Relaxed structures from a DFT study of cyclo[CH2CH2CH2CH2CH] adsorbed on Al/Ni-terminated NiAl(110)

They can include metastable forms and reference structures, such as a clean host or a free molecule. Learned potentials proposed many of the starting structures, and made any amorphous part.

A slab (Al32C5H9Ni32), relaxed in rev-vdW-DF2 with the first 32 atoms held:
78
Lattice="9.9787 0 0 -3.3262 9.408 0 0 0 25" pbc="T T F"
Ni 0 0 6
Al 2.495 0 6
Ni 4.989 0 6
Al 7.484 0 6
Al -0.832 2.352 6
Ni 1.663 2.352 6
Al 4.158 2.352 6
Ni 6.652 2.352 6
Ni -1.663 4.704 6
Al 0.832 4.704 6
Ni 3.326 4.704 6
Al 5.821 4.704 6
Al -2.495 7.056 6
Ni 0 7.056 6
Al 2.495 7.056 6
Ni 4.989 7.056 6
Al 0.832 1.176 8.037
Ni 3.326 1.176 8.037
Al 5.821 1.176 8.037
Ni 8.316 1.176 8.037
Ni 0 3.528 8.037
Al 2.495 3.528 8.037
Ni 4.989 3.528 8.037
Al 7.484 3.528 8.037
Al -0.832 5.88 8.037
Ni 1.663 5.88 8.037
Al 4.158 5.88 8.037
Ni 6.653 5.88 8.037
Ni -1.663 8.232 8.037
Al 0.832 8.232 8.037
Ni 3.326 8.232 8.037
Al 5.821 8.232 8.037
Al 7.479 0.001 10.043
Al 4.16 2.348 10.042
Ni 1.67 2.351 10.021
Al 0.827 4.705 10.049
Ni 3.317 4.708 10.013
Al -2.49 7.056 10.041
Ni 0.004 7.061 10.019
Ni 4.985 7.063 10.018
Ni -3.322 9.401 10.016
Ni 1.658 9.402 10.018
Al 2.494 0.001 10.053
Al -0.829 2.354 10.075
Ni 6.672 2.38 10.092
Al 5.82 4.705 10.073
Ni 8.296 4.678 10.088
Al 2.496 7.056 10.051
Ni 8.311 1.141 11.958
Ni 3.324 1.177 11.974
Ni 0.026 3.542 11.976
Ni 4.96 3.506 11.955
Ni 1.672 5.883 11.969
Ni 6.661 5.92 11.957
Ni -1.663 8.234 11.972
Ni 3.329 8.225 11.973
Al 0.829 1.172 12.142
Al 5.811 1.152 12.128
Al -0.816 5.899 12.126
Al 4.164 5.874 12.147
Al 2.501 3.531 12.15
Al 0.832 8.232 12.161
Al 5.821 8.233 12.156
Al 7.487 3.527 12.483
H 0.129 3.49 14.43
C 7.259 3.483 14.54
H 7.02 5.698 14.635
H 6.235 3.086 14.664
H 8.545 1.675 14.754
H -0.562 5.673 14.783
C 7.417 4.851 15.225
C 8.307 2.626 15.262
C -0.46 3.56 15.371
C -1.046 4.986 15.506
H 0.223 3.291 16.189
H 6.859 4.846 16.179
H 7.936 2.369 16.274
H -0.86 5.421 16.499

A slab (Al32C5H9Ni32), relaxed in rev-vdW-DF2 with the first 32 atoms held:
78
Lattice="9.9787 0 0 -3.3262 9.408 0 0 0 25" pbc="T T F"
Ni 0 0 6
Al 2.495 0 6
Ni 4.989 0 6
Al 7.484 0 6
Al -0.832 2.352 6
Ni 1.663 2.352 6
Al 4.158 2.352 6
Ni 6.652 2.352 6
Ni -1.663 4.704 6
Al 0.832 4.704 6
Ni 3.326 4.704 6
Al 5.821 4.704 6
Al -2.495 7.056 6
Ni 0 7.056 6
Al 2.495 7.056 6
Ni 4.989 7.056 6
Al 0.832 1.176 8.037
Ni 3.326 1.176 8.037
Al 5.821 1.176 8.037
Ni 8.316 1.176 8.037
Ni 0 3.528 8.037
Al 2.495 3.528 8.037
Ni 4.989 3.528 8.037
Al 7.484 3.528 8.037
Al -0.832 5.88 8.037
Ni 1.663 5.88 8.037
Al 4.158 5.88 8.037
Ni 6.653 5.88 8.037
Ni -1.663 8.232 8.037
Al 0.832 8.232 8.037
Ni 3.326 8.232 8.037
Al 5.821 8.232 8.037
Ni 1.671 2.342 10.02
Al 4.154 2.331 10.031
Al 0.843 4.706 10.037
Ni 3.335 4.696 10.015
Ni 5.011 7.045 10.046
Ni 0.021 7.073 10.007
Al 2.512 7.055 10.047
Ni -3.319 9.396 10.026
Ni 1.675 9.399 10.021
Al -0.826 2.339 10.056
Ni 6.661 2.367 10.077
Al 5.841 4.704 10.091
Ni 8.312 4.672 10.084
Al 7.49 7.035 10.087
Al -0.827 9.404 10.053
Al 4.165 9.401 10.051
Ni 0.032 3.521 11.941
Ni 4.913 3.458 11.935
Ni 3.33 1.163 11.979
Ni 8.327 1.159 11.979
Ni 1.683 5.88 11.966
Ni -1.63 8.248 11.985
Ni 3.348 8.224 11.979
Al 5.828 1.146 12.147
Al -0.767 5.908 12.077
Al 4.141 5.872 12.106
Ni 6.67 5.883 12.082
Al 0.838 1.174 12.168
Al 2.483 3.519 12.155
Al 0.855 8.232 12.169
Al 5.844 8.234 12.158
Al 7.521 3.499 12.292
H 6.617 5.538 13.957
C 7.079 4.504 14.062
H 5.028 3.836 14.572
H -0.841 4.009 14.733
C 6.062 3.746 14.946
H -1.248 5.722 14.86
H 6.298 2.666 14.977
C -1.659 4.704 14.983
C 6.283 4.365 16.329
C 7.814 4.459 16.433
H 5.832 5.372 16.353
H 8.218 3.505 16.808
H 5.835 3.778 17.145
H -1.835 5.246 17.125

A slab (Al32C5H9Ni32), relaxed in rev-vdW-DF2 with the first 32 atoms held:
78
Lattice="9.9787 0 0 -3.3262 9.408 0 0 0 25" pbc="T T F"
Ni 0 0 6
Al 2.495 0 6
Ni 4.989 0 6
Al 7.484 0 6
Al -0.832 2.352 6
Ni 1.663 2.352 6
Al 4.158 2.352 6
Ni 6.652 2.352 6
Ni -1.663 4.704 6
Al 0.832 4.704 6
Ni 3.326 4.704 6
Al 5.821 4.704 6
Al -2.495 7.056 6
Ni 0 7.056 6
Al 2.495 7.056 6
Ni 4.989 7.056 6
Al 0.832 1.176 8.037
Ni 3.326 1.176 8.037
Al 5.821 1.176 8.037
Ni 8.316 1.176 8.037
Ni 0 3.528 8.037
Al 2.495 3.528 8.037
Ni 4.989 3.528 8.037
Al 7.484 3.528 8.037
Al -0.832 5.88 8.037
Ni 1.663 5.88 8.037
Al 4.158 5.88 8.037
Ni 6.653 5.88 8.037
Ni -1.663 8.232 8.037
Al 0.832 8.232 8.037
Ni 3.326 8.232 8.037
Al 5.821 8.232 8.037
Ni 4.981 0.002 10.033
Ni 9.971 0.004 10.03
Ni 1.669 2.34 10.028
Al -0.831 2.354 10.05
Ni -1.665 4.713 10.023
Ni 3.34 4.693 10.05
Ni 0.008 7.045 10.031
Al -2.486 7.065 10.044
Al 2.497 7.057 10.049
Ni 5.002 7.054 10.024
Al 7.482 -0.001 10.053
Al 4.169 2.364 10.103
Ni 6.638 2.364 10.057
Al 0.832 4.699 10.05
Al 5.811 4.688 10.1
Al -0.836 9.398 10.051
Ni 3.294 1.123 11.982
Ni 8.308 1.183 11.973
Ni 0.006 3.523 11.982
Ni 1.676 5.868 11.971
Ni 6.689 5.93 11.963
Ni -1.665 8.226 11.985
Ni 3.324 8.233 11.983
Al 5.815 1.162 12.128
Al 2.486 3.514 12.113
Al 7.51 3.544 12.119
Al 4.16 5.905 12.111
Al 0.816 1.169 12.166
Ni 5.005 3.534 12.228
Al -0.816 5.876 12.173
Al 0.833 8.207 12.159
Al 5.816 8.244 12.172
C 4.988 3.794 14.294
H 3.479 1.287 14.4
H 5.164 4.873 14.425
H 2.757 3.61 14.548
H 5.756 0.872 14.631
H 7.043 2.916 14.606
C 3.716 3.352 15.036
C 6.051 3.003 15.082
C 3.888 1.846 15.269
C 5.417 1.628 15.369
H 6.221 3.533 16.041
H 3.692 3.877 16.013
H 3.342 1.491 16.155
H 5.728 1.237 16.348

A slab (Al32C5H9Ni32), relaxed in rev-vdW-DF2 with the first 32 atoms held:
78
Lattice="9.9787 0 0 -3.3262 9.408 0 0 0 25" pbc="T T F"
Ni 0 0 6
Al 2.495 0 6
Ni 4.989 0 6
Al 7.484 0 6
Al -0.832 2.352 6
Ni 1.663 2.352 6
Al 4.158 2.352 6
Ni 6.652 2.352 6
Ni -1.663 4.704 6
Al 0.832 4.704 6
Ni 3.326 4.704 6
Al 5.821 4.704 6
Al -2.495 7.056 6
Ni 0 7.056 6
Al 2.495 7.056 6
Ni 4.989 7.056 6
Al 0.832 1.176 8.037
Ni 3.326 1.176 8.037
Al 5.821 1.176 8.037
Ni 8.316 1.176 8.037
Ni 0 3.528 8.037
Al 2.495 3.528 8.037
Ni 4.989 3.528 8.037
Al 7.484 3.528 8.037
Al -0.832 5.88 8.037
Ni 1.663 5.88 8.037
Al 4.158 5.88 8.037
Ni 6.653 5.88 8.037
Ni -1.663 8.232 8.037
Al 0.832 8.232 8.037
Ni 3.326 8.232 8.037
Al 5.821 8.232 8.037
Al 2.514 0.01 10.032
Ni 1.676 2.347 10.02
Ni 6.645 2.326 10.007
Al 9.15 2.34 10.037
Ni 3.341 4.7 10.027
Ni 5.007 7.039 10.045
Ni -3.315 9.401 10.015
Ni 1.676 9.4 10.021
Al 4.166 9.391 10.047
Al 4.164 2.348 10.054
Ni -1.633 4.717 10.084
Al 0.847 4.703 10.056
Al 5.844 4.705 10.087
Al -2.487 7.037 10.092
Ni -0.01 7.043 10.077
Al 2.505 7.051 10.051
Ni 0.019 3.497 11.941
Ni -1.62 8.325 11.935
Ni 3.341 1.176 11.979
Ni 8.323 1.155 11.966
Ni 4.987 3.49 11.986
Ni 1.686 5.875 11.978
Ni 3.343 8.213 11.979
Al 7.481 3.456 12.077
Ni 6.657 5.86 12.081
Al 0.864 8.235 12.147
Al 5.826 8.248 12.108
Al 0.838 1.188 12.156
Al 5.83 1.153 12.169
Al 2.501 3.522 12.168
Al 4.167 5.857 12.159
Al -0.788 5.854 12.291
H 6.98 6.019 13.968
C -1.871 5.926 14.068
H -1.914 8.078 14.597
H -0.714 4.144 14.717
H 7.515 3.954 14.851
C -1.641 4.681 14.977
C -1.484 7.128 14.959
H -0.386 7.261 14.983
C -1.984 6.704 16.344
C -1.569 5.226 16.432
H 6.896 6.799 16.378
H -0.535 5.154 16.802
H 7.776 4.649 17.121
H -1.569 7.312 17.161

A slab (Al32C5H9Ni32), relaxed in rev-vdW-DF2 with the first 32 atoms held:
78
Lattice="9.9787 0 0 -3.3262 9.408 0 0 0 25" pbc="T T F"
Ni 0 0 6
Al 2.495 0 6
Ni 4.989 0 6
Al 7.484 0 6
Al -0.832 2.352 6
Ni 1.663 2.352 6
Al 4.158 2.352 6
Ni 6.652 2.352 6
Ni -1.663 4.704 6
Al 0.832 4.704 6
Ni 3.326 4.704 6
Al 5.821 4.704 6
Al -2.495 7.056 6
Ni 0 7.056 6
Al 2.495 7.056 6
Ni 4.989 7.056 6
Al 0.832 1.176 8.037
Ni 3.326 1.176 8.037
Al 5.821 1.176 8.037
Ni 8.316 1.176 8.037
Ni 0 3.528 8.037
Al 2.495 3.528 8.037
Ni 4.989 3.528 8.037
Al 7.484 3.528 8.037
Al -0.832 5.88 8.037
Ni 1.663 5.88 8.037
Al 4.158 5.88 8.037
Ni 6.653 5.88 8.037
Ni -1.663 8.232 8.037
Al 0.832 8.232 8.037
Ni 3.326 8.232 8.037
Al 5.821 8.232 8.037
Al 2.489 0.001 10.043
Al -0.83 2.348 10.042
Ni 6.659 2.351 10.021
Al 5.816 4.706 10.049
Ni 8.306 4.708 10.013
Ni -0.005 7.064 10.018
Al 2.499 7.057 10.041
Ni 4.993 7.062 10.019
Ni 1.667 9.402 10.017
Ni 6.647 9.402 10.018
Al 7.483 0.002 10.053
Ni 1.682 2.38 10.091
Al 4.16 2.354 10.074
Al 0.83 4.705 10.073
Ni 3.306 4.679 10.088
Al -2.493 7.056 10.051
Ni 3.321 1.141 11.958
Ni 8.313 1.177 11.974
Ni -0.031 3.506 11.954
Ni 5.014 3.543 11.976
Ni 1.671 5.922 11.956
Ni 6.66 5.884 11.969
Ni -1.661 8.226 11.973
Ni 3.325 8.235 11.971
Al 0.821 1.152 12.128
Al 5.817 1.173 12.143
Al -0.826 5.874 12.146
Al 4.172 5.9 12.126
Al 7.489 3.531 12.15
Al 0.831 8.234 12.156
Al 5.82 8.232 12.161
Al 2.496 3.527 12.482
H 5.112 3.532 14.434
C 2.262 3.487 14.538
H 1.993 5.699 14.621
H 1.244 3.076 14.662
H 3.572 1.698 14.765
H 4.388 5.707 14.774
C 2.4 4.861 15.216
C 3.321 2.648 15.268
C 4.519 3.599 15.373
C 3.912 5.018 15.499
H 5.204 3.344 16.195
H 1.839 4.854 16.169
H 2.951 2.391 16.28
H 4.091 5.461 16.49
